Relaxed point defects in Zr13N15 (C2/m)

Each is one defect in a periodic cell, named by the atoms that it adds and removes. Nearby atoms may have rearranged, and its site needn't be the most stable one. Unless it was free, the lattice is the bulk crystal's, which may come from another functional.

One interstitial He atom (HeN30Zr26), relaxed in r2SCAN with the lattice free:
57
Lattice="0.0005 -6.4854 -0.0002 -0.1734 -0.0003 -7.9848 14.1261 -1.6225 0.0142" pbc="T T T"
N -0.146 -3.246 -7.971
N -0.147 -0.003 -7.971
N 11.191 -6.486 -7.875
N 11.189 -3.251 -7.875
N 8.681 -4.869 -7.674
N 8.722 -1.626 -7.671
Zr 3.71 -6.488 -6.821
Zr 3.709 -3.247 -6.821
He 6.499 -1.623 -6.825
Zr 0.779 -4.868 -6.631
Zr 12.134 -4.868 -6.604
Zr 0.779 -1.625 -6.632
Zr 12.134 -1.626 -6.602
Zr 9.098 -6.487 -6.476
Zr 9.098 -3.252 -6.476
N 1.806 -6.487 -5.377
N 4.493 -4.867 -5.397
N 1.805 -3.245 -5.377
N 4.474 -1.624 -5.388
N 13.069 -6.49 -5.27
N 13.068 -3.248 -5.269
N 10.301 -4.868 -5.148
N 10.304 -1.625 -5.143
N 7.669 -6.488 -4.927
N 7.669 -3.245 -4.927
Zr 5.652 -6.487 -4.327
Zr 5.653 -3.248 -4.327
Zr 2.698 -4.869 -4.052
Zr 2.696 -1.626 -4.055
Zr -0.061 -3.246 -3.978
Zr -0.061 -0.003 -3.978
Zr 11.308 -6.488 -3.887
Zr 11.307 -3.245 -3.887
Zr 8.349 -4.868 -3.613
Zr 8.347 -1.625 -3.614
N 6.337 -4.868 -3.018
N 6.335 -1.626 -3.016
N 3.706 -6.488 -2.796
N 3.705 -3.247 -2.795
N 0.937 -4.867 -2.671
N 0.935 -1.624 -2.669
N 12.197 -4.869 -2.564
N 12.201 -1.627 -2.566
N 9.512 -6.489 -2.546
N 9.512 -3.248 -2.546
Zr 4.924 -4.866 -1.462
Zr 4.912 -1.623 -1.468
Zr 1.873 -6.488 -1.339
Zr 13.226 -6.488 -1.309
Zr 1.873 -3.246 -1.339
Zr 13.224 -3.247 -1.309
Zr 10.286 -4.868 -1.12
Zr 10.298 -1.625 -1.125
N 5.313 -6.488 -0.27
N 5.313 -3.245 -0.269
N 2.817 -4.867 -0.068
N 2.817 -1.624 -0.068
